Relaxed structures from a DFT study of an adlayer of atomic Al on Pt(111)

They can include metastable forms and reference structures, such as a clean host or a free molecule. Learned potentials proposed many of the starting structures, and made any amorphous part.

A slab (Al9Pt76), relaxed in rev-vdW-DF2 with the first 38 atoms held:
85
Lattice="12.1874 0 0 -6.0937 10.5546 0 0 0 22.5" pbc="T T F"
Pt 0 0 6
Pt 4.811 0.555 6
Pt 9.622 1.111 6
Pt 2.245 1.667 6
Pt 7.056 2.222 6
Pt -0.321 2.777 6
Pt 4.49 3.333 6
Pt 9.301 3.889 6
Pt 1.924 4.444 6
Pt 6.735 5 6
Pt -0.641 5.555 6
Pt 4.169 6.111 6
Pt -3.207 6.666 6
Pt 1.604 7.222 6
Pt 6.414 7.777 6
Pt -0.962 8.333 6
Pt 3.849 8.888 6
Pt -3.528 9.444 6
Pt 1.283 9.999 6
Pt 3.207 0.37 8.283
Pt 8.018 0.926 8.283
Pt 0.641 1.481 8.283
Pt 5.452 2.037 8.283
Pt 10.263 2.592 8.283
Pt 2.886 3.148 8.283
Pt 7.697 3.703 8.283
Pt 0.321 4.259 8.283
Pt 5.132 4.814 8.283
Pt -2.245 5.37 8.283
Pt 2.566 5.925 8.283
Pt 7.377 6.481 8.283
Pt 0 7.036 8.283
Pt 4.811 7.592 8.283
Pt -2.566 8.147 8.283
Pt 2.245 8.703 8.283
Pt -5.132 9.258 8.283
Pt -0.321 9.814 8.283
Pt 4.49 10.369 8.283
Pt 6.46 0.762 10.523
Pt 3.893 1.891 10.54
Pt 8.734 2.402 10.527
Pt -1.935 9.675 10.55
Pt 2.899 10.135 10.54
Pt 1.586 0.223 10.577
Pt 11.262 1.245 10.585
Pt 1.273 2.968 10.596
Pt 6.138 3.55 10.611
Pt -1.249 4.072 10.596
Pt 3.51 4.577 10.594
Pt 8.376 5.198 10.59
Pt 0.913 5.731 10.585
Pt 5.759 6.248 10.575
Pt -1.661 6.88 10.57
Pt 3.166 7.356 10.567
Pt -4.206 7.993 10.583
Pt 0.607 8.517 10.557
Pt 5.447 9.005 10.589
Pt 7.328 2.166 12.822
Pt 5.004 0.744 12.866
Pt 9.712 0.85 12.871
Pt 2.604 2.109 12.914
Pt 3.733 5.926 12.896
Pt -1.065 8.53 12.926
Pt 3.689 8.704 12.942
Pt -3.457 9.876 12.887
Pt 1.295 10.007 12.928
Pt 9.679 3.518 12.954
Pt 1.379 4.487 13.04
Pt 7.27 4.856 13.046
Pt -1.011 5.834 13.016
Pt -3.39 7.144 13.038
Pt 1.318 7.244 12.96
Pt 6.061 7.343 13.029
Pt -0.083 2.196 13.065
Pt 5.984 10.056 13.085
Pt 4.919 3.5 13.162
Al 1.377 0.812 14.582
Al -0.561 3.997 14.587
Al -2.994 5.296 14.567
Al 5.446 5.489 14.571
Al -4.719 8.597 14.564
Al -0.401 9.952 14.831
Al 4.137 1.895 14.887
Al 2.251 5.884 14.876
Al 2.157 8.693 14.866

A slab (Al9Pt76), relaxed in rev-vdW-DF2 with the first 38 atoms held:
85
Lattice="12.1874 0 0 -6.0937 10.5546 0 0 0 22.5" pbc="T T F"
Pt 0 0 6
Pt 4.811 0.555 6
Pt 9.622 1.111 6
Pt 2.245 1.667 6
Pt 7.056 2.222 6
Pt -0.321 2.777 6
Pt 4.49 3.333 6
Pt 9.301 3.889 6
Pt 1.924 4.444 6
Pt 6.735 5 6
Pt -0.641 5.555 6
Pt 4.169 6.111 6
Pt -3.207 6.666 6
Pt 1.604 7.222 6
Pt 6.414 7.777 6
Pt -0.962 8.333 6
Pt 3.849 8.888 6
Pt -3.528 9.444 6
Pt 1.283 9.999 6
Pt 3.207 0.37 8.283
Pt 8.018 0.926 8.283
Pt 0.641 1.481 8.283
Pt 5.452 2.037 8.283
Pt 10.263 2.592 8.283
Pt 2.886 3.148 8.283
Pt 7.697 3.703 8.283
Pt 0.321 4.259 8.283
Pt 5.132 4.814 8.283
Pt -2.245 5.37 8.283
Pt 2.566 5.925 8.283
Pt 7.377 6.481 8.283
Pt 0 7.036 8.283
Pt 4.811 7.592 8.283
Pt -2.566 8.147 8.283
Pt 2.245 8.703 8.283
Pt -5.132 9.258 8.283
Pt -0.321 9.814 8.283
Pt 4.49 10.369 8.283
Pt 6.453 0.775 10.529
Pt 3.907 1.89 10.544
Pt -1.938 9.684 10.536
Pt 2.909 10.133 10.532
Pt 1.583 0.218 10.582
Pt 11.258 1.24 10.575
Pt 8.726 2.399 10.56
Pt 1.27 2.961 10.573
Pt 6.151 3.54 10.618
Pt -1.256 4.069 10.6
Pt 3.515 4.574 10.596
Pt 8.38 5.198 10.586
Pt 0.915 5.736 10.57
Pt 5.765 6.238 10.573
Pt -1.664 6.889 10.572
Pt 3.18 7.35 10.566
Pt -4.206 7.997 10.582
Pt 0.609 8.511 10.551
Pt 5.447 8.999 10.605
Pt 1.312 9.991 12.835
Pt 4.991 0.703 12.918
Pt 9.737 0.838 12.868
Pt 2.602 2.093 12.892
Pt 7.323 2.173 12.94
Pt 3.692 5.933 12.917
Pt -1.047 8.551 12.902
Pt -3.44 9.87 12.889
Pt -0.068 2.185 13.033
Pt 9.697 3.511 12.992
Pt 1.428 4.49 12.971
Pt 7.253 4.851 13.024
Pt -0.982 5.801 12.996
Pt -3.38 7.121 13.021
Pt 1.372 7.23 12.972
Pt 6.065 7.347 13.019
Pt 3.702 8.676 12.976
Pt 4.886 3.525 13.116
Pt 5.996 10.053 13.112
Al 5.427 5.492 14.541
Al 1.395 0.818 14.59
Al -0.471 3.978 14.566
Al 9.136 5.275 14.578
Al -4.695 8.577 14.554
Al 6.657 0.721 14.827
Al 4.096 1.972 14.886
Al -0.268 7.295 14.873
Al 2.137 8.781 14.854

A slab (Al9Pt76), relaxed in rev-vdW-DF2 with the first 38 atoms held:
85
Lattice="12.1874 0 0 -6.0937 10.5546 0 0 0 22.5" pbc="T T F"
Pt 0 0 6
Pt 4.811 0.555 6
Pt 9.622 1.111 6
Pt 2.245 1.667 6
Pt 7.056 2.222 6
Pt -0.321 2.777 6
Pt 4.49 3.333 6
Pt 9.301 3.889 6
Pt 1.924 4.444 6
Pt 6.735 5 6
Pt -0.641 5.555 6
Pt 4.169 6.111 6
Pt -3.207 6.666 6
Pt 1.604 7.222 6
Pt 6.414 7.777 6
Pt -0.962 8.333 6
Pt 3.849 8.888 6
Pt -3.528 9.444 6
Pt 1.283 9.999 6
Pt 3.207 0.37 8.283
Pt 8.018 0.926 8.283
Pt 0.641 1.481 8.283
Pt 5.452 2.037 8.283
Pt 10.263 2.592 8.283
Pt 2.886 3.148 8.283
Pt 7.697 3.703 8.283
Pt 0.321 4.259 8.283
Pt 5.132 4.814 8.283
Pt -2.245 5.37 8.283
Pt 2.566 5.925 8.283
Pt 7.377 6.481 8.283
Pt 0 7.036 8.283
Pt 4.811 7.592 8.283
Pt -2.566 8.147 8.283
Pt 2.245 8.703 8.283
Pt -5.132 9.258 8.283
Pt -0.321 9.814 8.283
Pt 4.49 10.369 8.283
Pt 3.167 7.346 10.535
Pt 0.605 8.512 10.523
Pt -1.931 9.678 10.548
Pt 2.914 10.159 10.538
Pt 1.581 0.222 10.578
Pt 6.449 0.769 10.552
Pt 11.242 1.25 10.608
Pt 3.893 1.885 10.552
Pt 8.723 2.399 10.554
Pt 1.271 2.958 10.593
Pt 6.163 3.551 10.59
Pt -1.253 4.067 10.587
Pt 3.506 4.579 10.6
Pt 8.386 5.202 10.585
Pt 0.903 5.729 10.588
Pt 5.768 6.251 10.579
Pt -1.661 6.893 10.573
Pt -4.2 8.002 10.588
Pt 5.461 9.01 10.582
Pt 3.708 8.679 12.83
Pt 1.305 9.968 12.832
Pt 4.961 0.718 12.927
Pt 2.61 2.09 12.937
Pt 7.315 2.156 12.931
Pt 9.693 3.513 12.945
Pt 3.719 5.955 12.923
Pt 1.343 7.257 12.936
Pt -3.434 9.884 12.897
Pt 9.746 0.811 13.036
Pt 4.859 3.513 13.014
Pt 1.402 4.479 13.027
Pt 7.273 4.867 13.037
Pt -1.006 5.825 12.999
Pt -3.385 7.143 13.035
Pt -1.062 8.552 12.95
Pt -0.068 2.187 13.052
Pt 6.063 7.329 13.053
Pt 5.997 10.032 13.096
Al 1.384 0.805 14.558
Al -0.534 3.999 14.57
Al -2.98 5.289 14.551
Al 5.436 5.42 14.56
Al -4.693 8.588 14.569
Al 8.1 0.711 14.848
Al 5.644 2.089 14.845
Al 0.537 8.682 14.824
Al 2.186 5.94 14.874

A slab (Al12Pt76), relaxed in rev-vdW-DF2 with the first 38 atoms held:
88
Lattice="12.1874 0 0 -6.0937 10.5546 0 0 0 22.5" pbc="T T F"
Pt 0 0 6
Pt 4.811 0.555 6
Pt 9.622 1.111 6
Pt 2.245 1.667 6
Pt 7.056 2.222 6
Pt -0.321 2.777 6
Pt 4.49 3.333 6
Pt 9.301 3.889 6
Pt 1.924 4.444 6
Pt 6.735 5 6
Pt -0.641 5.555 6
Pt 4.169 6.111 6
Pt -3.207 6.666 6
Pt 1.604 7.222 6
Pt 6.414 7.777 6
Pt -0.962 8.333 6
Pt 3.849 8.888 6
Pt -3.528 9.444 6
Pt 1.283 9.999 6
Pt 3.207 0.37 8.283
Pt 8.018 0.926 8.283
Pt 0.641 1.481 8.283
Pt 5.452 2.037 8.283
Pt 10.263 2.592 8.283
Pt 2.886 3.148 8.283
Pt 7.697 3.703 8.283
Pt 0.321 4.259 8.283
Pt 5.132 4.814 8.283
Pt -2.245 5.37 8.283
Pt 2.566 5.925 8.283
Pt 7.377 6.481 8.283
Pt 0 7.036 8.283
Pt 4.811 7.592 8.283
Pt -2.566 8.147 8.283
Pt 2.245 8.703 8.283
Pt -5.132 9.258 8.283
Pt -0.321 9.814 8.283
Pt 4.49 10.369 8.283
Pt 1.609 0.182 10.572
Pt 6.421 0.746 10.567
Pt 11.227 1.294 10.572
Pt 3.854 1.855 10.565
Pt 8.66 2.409 10.565
Pt 1.284 2.959 10.553
Pt 6.1 3.52 10.582
Pt -1.282 4.073 10.566
Pt 3.541 4.631 10.563
Pt 8.341 5.185 10.576
Pt 0.963 5.745 10.557
Pt 5.778 6.297 10.581
Pt -1.602 6.851 10.572
Pt 3.215 7.405 10.57
Pt -4.17 7.956 10.563
Pt 0.644 8.519 10.573
Pt 5.462 9.072 10.576
Pt -1.916 9.628 10.563
Pt 2.891 10.176 10.559
Pt 4.802 0.528 12.922
Pt 9.597 1.091 12.912
Pt 2.24 1.694 12.924
Pt 7.094 2.208 12.945
Pt -0.28 2.78 12.923
Pt 4.452 3.354 12.94
Pt 9.309 3.844 12.927
Pt 1.92 4.438 12.87
Pt 6.739 4.99 12.946
Pt -0.595 5.546 12.931
Pt -3.211 6.689 12.938
Pt 1.595 7.18 12.927
Pt 6.451 7.788 12.942
Pt -0.967 8.349 12.936
Pt 3.838 8.907 12.932
Pt -3.495 9.418 12.912
Pt 1.313 9.981 12.923
Pt 0.018 0.012 12.952
Pt 4.139 6.073 12.95
Al 1.76 0.093 14.842
Al 6.457 0.694 14.834
Al 11.063 1.353 14.842
Al 3.816 1.86 14.846
Al -1.194 4.07 14.844
Al -1.591 6.886 14.843
Al 3.154 7.378 14.847
Al 6.065 3.456 14.879
Al 8.416 5.167 14.865
Al 5.742 6.333 14.874
Al 0.648 8.507 14.898
Al 5.434 9.076 14.881

A slab (Al12Pt76), relaxed in rev-vdW-DF2 with the first 38 atoms held:
88
Lattice="12.1874 0 0 -6.0937 10.5546 0 0 0 22.5" pbc="T T F"
Pt 0 0 6
Pt 4.811 0.555 6
Pt 9.622 1.111 6
Pt 2.245 1.667 6
Pt 7.056 2.222 6
Pt -0.321 2.777 6
Pt 4.49 3.333 6
Pt 9.301 3.889 6
Pt 1.924 4.444 6
Pt 6.735 5 6
Pt -0.641 5.555 6
Pt 4.169 6.111 6
Pt -3.207 6.666 6
Pt 1.604 7.222 6
Pt 6.414 7.777 6
Pt -0.962 8.333 6
Pt 3.849 8.888 6
Pt -3.528 9.444 6
Pt 1.283 9.999 6
Pt 3.207 0.37 8.283
Pt 8.018 0.926 8.283
Pt 0.641 1.481 8.283
Pt 5.452 2.037 8.283
Pt 10.263 2.592 8.283
Pt 2.886 3.148 8.283
Pt 7.697 3.703 8.283
Pt 0.321 4.259 8.283
Pt 5.132 4.814 8.283
Pt -2.245 5.37 8.283
Pt 2.566 5.925 8.283
Pt 7.377 6.481 8.283
Pt 0 7.036 8.283
Pt 4.811 7.592 8.283
Pt -2.566 8.147 8.283
Pt 2.245 8.703 8.283
Pt -5.132 9.258 8.283
Pt -0.321 9.814 8.283
Pt 4.49 10.369 8.283
Pt 1.621 0.183 10.557
Pt 6.424 0.739 10.565
Pt 11.233 1.294 10.561
Pt 3.86 1.845 10.551
Pt 8.683 2.406 10.568
Pt 1.288 2.96 10.573
Pt 6.109 3.525 10.553
Pt -1.278 4.069 10.582
Pt 3.524 4.639 10.56
Pt 8.349 5.185 10.57
Pt 0.953 5.734 10.56
Pt 5.777 6.298 10.565
Pt -1.595 6.854 10.595
Pt 3.209 7.411 10.556
Pt -4.162 7.966 10.573
Pt 0.64 8.526 10.575
Pt 5.45 9.066 10.569
Pt -1.909 9.633 10.581
Pt 2.891 10.183 10.584
Pt 2.261 1.64 12.924
Pt 7.081 2.222 12.873
Pt 4.489 3.342 12.856
Pt 1.925 4.441 12.924
Pt 6.734 5.017 12.949
Pt 4.179 6.103 12.94
Pt -3.229 6.645 12.923
Pt 1.59 7.191 12.894
Pt 6.416 7.75 12.94
Pt -6.071 10.521 12.88
Pt 4.816 0.539 12.967
Pt 9.63 1.093 12.95
Pt -0.331 2.761 12.958
Pt 9.31 3.857 12.979
Pt -0.622 5.503 12.97
Pt -0.953 8.347 12.975
Pt 3.865 8.852 12.958
Pt -3.517 9.446 12.959
Pt 1.282 9.975 12.956
Al 3.885 1.95 14.839
Al 1.305 3.01 14.827
Al 5.044 4.78 14.838
Al 3.133 7.291 14.849
Al -5.225 9.238 14.823
Al 6.465 0.823 14.851
Al 11.294 1.193 14.851
Al 7.637 3.63 14.862
Al -2.264 5.35 14.865
Al 0.096 7.022 14.852
Al -2.604 8.138 14.86
Al 2.897 10.141 14.896

A slab (Al12Pt76), relaxed in rev-vdW-DF2 with the first 38 atoms held:
88
Lattice="12.1874 0 0 -6.0937 10.5546 0 0 0 22.5" pbc="T T F"
Pt 0 0 6
Pt 4.811 0.555 6
Pt 9.622 1.111 6
Pt 2.245 1.667 6
Pt 7.056 2.222 6
Pt -0.321 2.777 6
Pt 4.49 3.333 6
Pt 9.301 3.889 6
Pt 1.924 4.444 6
Pt 6.735 5 6
Pt -0.641 5.555 6
Pt 4.169 6.111 6
Pt -3.207 6.666 6
Pt 1.604 7.222 6
Pt 6.414 7.777 6
Pt -0.962 8.333 6
Pt 3.849 8.888 6
Pt -3.528 9.444 6
Pt 1.283 9.999 6
Pt 3.207 0.37 8.283
Pt 8.018 0.926 8.283
Pt 0.641 1.481 8.283
Pt 5.452 2.037 8.283
Pt 10.263 2.592 8.283
Pt 2.886 3.148 8.283
Pt 7.697 3.703 8.283
Pt 0.321 4.259 8.283
Pt 5.132 4.814 8.283
Pt -2.245 5.37 8.283
Pt 2.566 5.925 8.283
Pt 7.377 6.481 8.283
Pt 0 7.036 8.283
Pt 4.811 7.592 8.283
Pt -2.566 8.147 8.283
Pt 2.245 8.703 8.283
Pt -5.132 9.258 8.283
Pt -0.321 9.814 8.283
Pt 4.49 10.369 8.283
Pt 0.968 5.73 10.541
Pt -1.613 6.85 10.544
Pt 0.646 8.523 10.544
Pt 1.602 0.188 10.576
Pt 6.419 0.738 10.572
Pt 11.223 1.291 10.578
Pt 3.852 1.851 10.574
Pt 8.662 2.404 10.577
Pt 1.285 2.957 10.575
Pt 6.099 3.515 10.564
Pt -1.288 4.063 10.562
Pt 3.531 4.625 10.572
Pt 8.34 5.184 10.573
Pt 5.776 6.292 10.574
Pt 3.22 7.404 10.559
Pt -4.172 7.963 10.574
Pt 5.458 9.072 10.576
Pt -1.928 9.637 10.56
Pt 2.89 10.183 10.576
Pt 4.814 0.487 12.941
Pt 9.611 1.106 12.941
Pt 2.262 1.655 12.939
Pt 7.031 2.224 12.929
Pt -0.324 2.828 12.933
Pt 4.515 3.334 12.927
Pt 9.352 3.902 12.945
Pt 1.887 4.491 12.94
Pt 6.736 4.96 12.925
Pt -0.622 5.583 12.865
Pt 4.121 6.121 12.942
Pt -3.136 6.656 12.94
Pt 1.559 7.204 12.862
Pt 6.41 7.749 12.939
Pt -0.937 8.282 12.869
Pt 3.799 8.833 12.931
Pt -3.467 9.405 12.933
Pt 1.249 9.921 12.946
Pt 6.094 10.541 12.941
Al 1.677 0.115 14.903
Al 6.411 0.678 14.858
Al 11.241 1.369 14.899
Al 3.945 1.862 14.882
Al 8.593 2.465 14.881
Al 1.233 3.054 14.884
Al 3.486 4.644 14.86
Al 8.382 5.196 14.855
Al 5.741 6.183 14.884
Al -4.049 7.948 14.884
Al 5.374 9.021 14.903
Al 2.826 10.055 14.884

A slab (Al12Pt76), relaxed in rev-vdW-DF2 with the first 38 atoms held:
88
Lattice="12.1874 0 0 -6.0937 10.5546 0 0 0 22.5" pbc="T T F"
Pt 0 0 6
Pt 4.811 0.555 6
Pt 9.622 1.111 6
Pt 2.245 1.667 6
Pt 7.056 2.222 6
Pt -0.321 2.777 6
Pt 4.49 3.333 6
Pt 9.301 3.889 6
Pt 1.924 4.444 6
Pt 6.735 5 6
Pt -0.641 5.555 6
Pt 4.169 6.111 6
Pt -3.207 6.666 6
Pt 1.604 7.222 6
Pt 6.414 7.777 6
Pt -0.962 8.333 6
Pt 3.849 8.888 6
Pt -3.528 9.444 6
Pt 1.283 9.999 6
Pt 3.207 0.37 8.283
Pt 8.018 0.926 8.283
Pt 0.641 1.481 8.283
Pt 5.452 2.037 8.283
Pt 10.263 2.592 8.283
Pt 2.886 3.148 8.283
Pt 7.697 3.703 8.283
Pt 0.321 4.259 8.283
Pt 5.132 4.814 8.283
Pt -2.245 5.37 8.283
Pt 2.566 5.925 8.283
Pt 7.377 6.481 8.283
Pt 0 7.036 8.283
Pt 4.811 7.592 8.283
Pt -2.566 8.147 8.283
Pt 2.245 8.703 8.283
Pt -5.132 9.258 8.283
Pt -0.321 9.814 8.283
Pt 4.49 10.369 8.283
Pt 3.852 1.859 10.541
Pt 1.613 0.188 10.561
Pt 6.432 0.75 10.563
Pt 11.224 1.296 10.564
Pt 8.677 2.412 10.59
Pt 1.283 2.961 10.572
Pt 6.115 3.524 10.57
Pt -1.28 4.066 10.575
Pt 3.528 4.637 10.564
Pt 8.354 5.192 10.578
Pt 0.966 5.742 10.554
Pt 5.778 6.299 10.554
Pt -1.598 6.862 10.569
Pt 3.207 7.411 10.57
Pt -4.165 7.966 10.574
Pt 0.648 8.522 10.579
Pt 5.45 9.068 10.568
Pt -1.912 9.636 10.573
Pt 2.893 10.186 10.581
Pt 4.832 0.573 12.9
Pt 2.264 1.64 12.932
Pt 7.077 2.217 12.941
Pt 4.501 3.341 12.887
Pt 1.93 4.432 12.92
Pt 6.751 5.026 12.937
Pt -0.648 5.544 12.887
Pt 4.197 6.103 12.924
Pt 1.592 7.22 12.939
Pt 6.416 7.756 12.941
Pt -3.525 9.445 12.937
Pt 1.282 10.006 12.947
Pt -6.079 10.531 12.886
Pt 9.612 1.11 12.974
Pt -0.332 2.761 12.951
Pt 9.314 3.872 12.995
Pt -3.213 6.667 12.952
Pt -0.945 8.338 12.958
Pt 3.865 8.869 12.955
Al 3.96 1.868 14.824
Al 7.658 3.66 14.849
Al 5.08 4.793 14.84
Al 0.876 5.737 14.837
Al -5.206 9.249 14.814
Al 11.278 1.199 14.857
Al 1.318 2.934 14.869
Al -2.149 5.381 14.866
Al 3.252 7.327 14.858
Al -2.572 8.173 14.889
Al -0.306 9.913 14.858
Al 2.827 10.165 14.881

A slab (Al15Pt76), relaxed in rev-vdW-DF2 with the first 38 atoms held:
91
Lattice="12.1874 0 0 -6.0937 10.5546 0 0 0 22.5" pbc="T T F"
Pt 0 0 6
Pt 4.811 0.555 6
Pt 9.622 1.111 6
Pt 2.245 1.667 6
Pt 7.056 2.222 6
Pt -0.321 2.777 6
Pt 4.49 3.333 6
Pt 9.301 3.889 6
Pt 1.924 4.444 6
Pt 6.735 5 6
Pt -0.641 5.555 6
Pt 4.169 6.111 6
Pt -3.207 6.666 6
Pt 1.604 7.222 6
Pt 6.414 7.777 6
Pt -0.962 8.333 6
Pt 3.849 8.888 6
Pt -3.528 9.444 6
Pt 1.283 9.999 6
Pt 3.207 0.37 8.283
Pt 8.018 0.926 8.283
Pt 0.641 1.481 8.283
Pt 5.452 2.037 8.283
Pt 10.263 2.592 8.283
Pt 2.886 3.148 8.283
Pt 7.697 3.703 8.283
Pt 0.321 4.259 8.283
Pt 5.132 4.814 8.283
Pt -2.245 5.37 8.283
Pt 2.566 5.925 8.283
Pt 7.377 6.481 8.283
Pt 0 7.036 8.283
Pt 4.811 7.592 8.283
Pt -2.566 8.147 8.283
Pt 2.245 8.703 8.283
Pt -5.132 9.258 8.283
Pt -0.321 9.814 8.283
Pt 4.49 10.369 8.283
Pt 1.603 0.178 10.573
Pt 6.416 0.732 10.573
Pt 11.228 1.293 10.571
Pt 3.85 1.838 10.575
Pt 8.663 2.407 10.564
Pt 1.282 2.948 10.563
Pt 6.095 3.51 10.57
Pt -1.28 4.074 10.572
Pt 3.534 4.617 10.558
Pt 8.339 5.184 10.573
Pt 0.959 5.737 10.558
Pt 5.78 6.29 10.574
Pt -1.602 6.845 10.58
Pt 3.21 7.398 10.564
Pt -4.168 7.957 10.576
Pt 0.645 8.516 10.574
Pt 5.453 9.064 10.571
Pt -1.921 9.62 10.571
Pt 2.889 10.18 10.57
Pt 0.005 0.004 12.941
Pt 9.629 1.108 12.924
Pt 7.041 2.18 12.922
Pt -0.277 2.789 12.945
Pt 4.456 3.327 12.94
Pt 9.301 3.885 12.933
Pt 1.926 4.423 12.874
Pt 6.717 4.971 12.949
Pt 4.146 6.04 12.926
Pt 1.612 7.155 12.927
Pt -0.946 8.309 12.941
Pt 3.845 8.863 12.932
Pt -3.522 9.444 12.932
Pt 4.841 0.544 12.954
Pt 2.23 1.7 12.957
Pt -0.584 5.543 12.957
Pt -3.209 6.648 12.96
Pt 6.403 7.766 12.955
Pt 1.277 10.004 12.957
Al 1.618 0.235 14.941
Al 11.232 1.365 14.95
Al 3.826 1.869 14.879
Al 8.597 2.395 14.914
Al 6.045 3.397 14.91
Al -1.186 4.08 14.894
Al 5.705 6.261 14.937
Al -1.562 6.794 14.946
Al 3.176 7.242 14.88
Al 0.728 8.474 14.893
Al -1.873 9.643 14.923
Al 2.875 10.172 14.927
Al 8.299 5.17 14.984
Al -4.173 7.972 14.981
Al 5.441 9.096 14.982

A slab (Al15Pt76), relaxed in rev-vdW-DF2 with the first 38 atoms held:
91
Lattice="12.1874 0 0 -6.0937 10.5546 0 0 0 22.5" pbc="T T F"
Pt 0 0 6
Pt 4.811 0.555 6
Pt 9.622 1.111 6
Pt 2.245 1.667 6
Pt 7.056 2.222 6
Pt -0.321 2.777 6
Pt 4.49 3.333 6
Pt 9.301 3.889 6
Pt 1.924 4.444 6
Pt 6.735 5 6
Pt -0.641 5.555 6
Pt 4.169 6.111 6
Pt -3.207 6.666 6
Pt 1.604 7.222 6
Pt 6.414 7.777 6
Pt -0.962 8.333 6
Pt 3.849 8.888 6
Pt -3.528 9.444 6
Pt 1.283 9.999 6
Pt 3.207 0.37 8.283
Pt 8.018 0.926 8.283
Pt 0.641 1.481 8.283
Pt 5.452 2.037 8.283
Pt 10.263 2.592 8.283
Pt 2.886 3.148 8.283
Pt 7.697 3.703 8.283
Pt 0.321 4.259 8.283
Pt 5.132 4.814 8.283
Pt -2.245 5.37 8.283
Pt 2.566 5.925 8.283
Pt 7.377 6.481 8.283
Pt 0 7.036 8.283
Pt 4.811 7.592 8.283
Pt -2.566 8.147 8.283
Pt 2.245 8.703 8.283
Pt -5.132 9.258 8.283
Pt -0.321 9.814 8.283
Pt 4.49 10.369 8.283
Pt 1.615 0.178 10.584
Pt 6.417 0.745 10.568
Pt 11.235 1.283 10.563
Pt 3.851 1.858 10.584
Pt 8.651 2.414 10.566
Pt 1.277 2.955 10.587
Pt 6.091 3.529 10.59
Pt -1.288 4.06 10.591
Pt 3.518 4.622 10.566
Pt 8.342 5.183 10.597
Pt 0.956 5.734 10.568
Pt 5.788 6.299 10.566
Pt -1.605 6.834 10.568
Pt 3.204 7.407 10.556
Pt -4.153 7.959 10.59
Pt 0.648 8.514 10.554
Pt 5.459 9.064 10.568
Pt -1.919 9.637 10.567
Pt 2.885 10.175 10.552
Pt 4.841 0.543 12.949
Pt 9.611 1.075 12.862
Pt 1.911 4.454 12.947
Pt 4.164 6.114 12.866
Pt 1.597 7.184 12.941
Pt -0.937 8.316 12.868
Pt 3.875 8.876 12.94
Pt 1.269 10.005 12.938
Pt 6.084 10.512 12.944
Pt 2.249 1.65 12.964
Pt 7.054 2.199 12.954
Pt -0.334 2.729 12.958
Pt 4.475 3.348 12.964
Pt 9.29 3.846 12.992
Pt 6.726 5.01 12.99
Pt -0.631 5.543 12.958
Pt -3.176 6.65 12.992
Pt 6.409 7.769 12.955
Pt -3.49 9.428 12.963
Al 3.256 7.333 14.834
Al 0.574 8.495 14.835
Al 2.917 10.24 14.835
Al 5.491 1.993 14.915
Al 10.181 2.35 14.938
Al 0.321 4.282 14.909
Al 4.986 4.981 14.94
Al -2.331 8.163 14.939
Al -5.17 9.222 14.912
Al 3.295 0.36 14.96
Al 0.608 1.383 14.956
Al 2.832 3.204 14.957
Al 7.635 3.662 14.98
Al -2.196 5.31 14.983
Al 7.38 6.531 14.981

A slab (Al15Pt76), relaxed in rev-vdW-DF2 with the first 38 atoms held:
91
Lattice="12.1874 0 0 -6.0937 10.5546 0 0 0 22.5" pbc="T T F"
Pt 0 0 6
Pt 4.811 0.555 6
Pt 9.622 1.111 6
Pt 2.245 1.667 6
Pt 7.056 2.222 6
Pt -0.321 2.777 6
Pt 4.49 3.333 6
Pt 9.301 3.889 6
Pt 1.924 4.444 6
Pt 6.735 5 6
Pt -0.641 5.555 6
Pt 4.169 6.111 6
Pt -3.207 6.666 6
Pt 1.604 7.222 6
Pt 6.414 7.777 6
Pt -0.962 8.333 6
Pt 3.849 8.888 6
Pt -3.528 9.444 6
Pt 1.283 9.999 6
Pt 3.207 0.37 8.283
Pt 8.018 0.926 8.283
Pt 0.641 1.481 8.283
Pt 5.452 2.037 8.283
Pt 10.263 2.592 8.283
Pt 2.886 3.148 8.283
Pt 7.697 3.703 8.283
Pt 0.321 4.259 8.283
Pt 5.132 4.814 8.283
Pt -2.245 5.37 8.283
Pt 2.566 5.925 8.283
Pt 7.377 6.481 8.283
Pt 0 7.036 8.283
Pt 4.811 7.592 8.283
Pt -2.566 8.147 8.283
Pt 2.245 8.703 8.283
Pt -5.132 9.258 8.283
Pt -0.321 9.814 8.283
Pt 4.49 10.369 8.283
Pt 1.609 0.173 10.579
Pt 6.418 0.736 10.574
Pt 11.227 1.284 10.572
Pt 3.853 1.848 10.563
Pt 8.661 2.401 10.573
Pt 1.283 2.951 10.553
Pt 6.102 3.516 10.572
Pt -1.282 4.066 10.564
Pt 3.535 4.627 10.553
Pt 8.34 5.182 10.575
Pt 0.955 5.737 10.555
Pt 5.778 6.297 10.579
Pt -1.609 6.845 10.581
Pt 3.204 7.401 10.563
Pt -4.168 7.958 10.589
Pt 0.635 8.516 10.572
Pt 5.455 9.065 10.575
Pt -1.924 9.621 10.577
Pt 2.888 10.178 10.572
Pt 4.8 0.551 12.935
Pt 9.634 1.097 12.946
Pt 2.237 1.701 12.924
Pt 7.05 2.207 12.949
Pt -0.265 2.763 12.93
Pt 4.462 3.36 12.928
Pt 9.319 3.874 12.933
Pt 1.925 4.427 12.877
Pt 6.723 4.994 12.946
Pt -0.592 5.521 12.936
Pt 4.132 6.059 12.926
Pt 1.583 7.156 12.928
Pt 3.845 8.853 12.929
Pt -6.074 10.541 12.945
Pt -3.231 6.659 12.966
Pt 6.439 7.775 12.968
Pt -0.964 8.296 12.951
Pt -3.522 9.401 12.97
Pt 1.285 9.969 12.95
Al 1.679 0.213 14.899
Al 11.28 1.33 14.944
Al 3.769 1.981 14.879
Al 6.022 3.518 14.942
Al -1.115 4.048 14.882
Al 8.341 5.176 14.935
Al 5.699 6.324 14.901
Al -1.613 6.752 14.901
Al 3.123 7.245 14.883
Al 0.67 8.431 14.945
Al 5.458 9.047 14.937
Al -1.928 9.611 14.939
Al 6.408 0.705 14.97
Al 8.654 2.409 14.968
Al 2.917 10.166 14.968
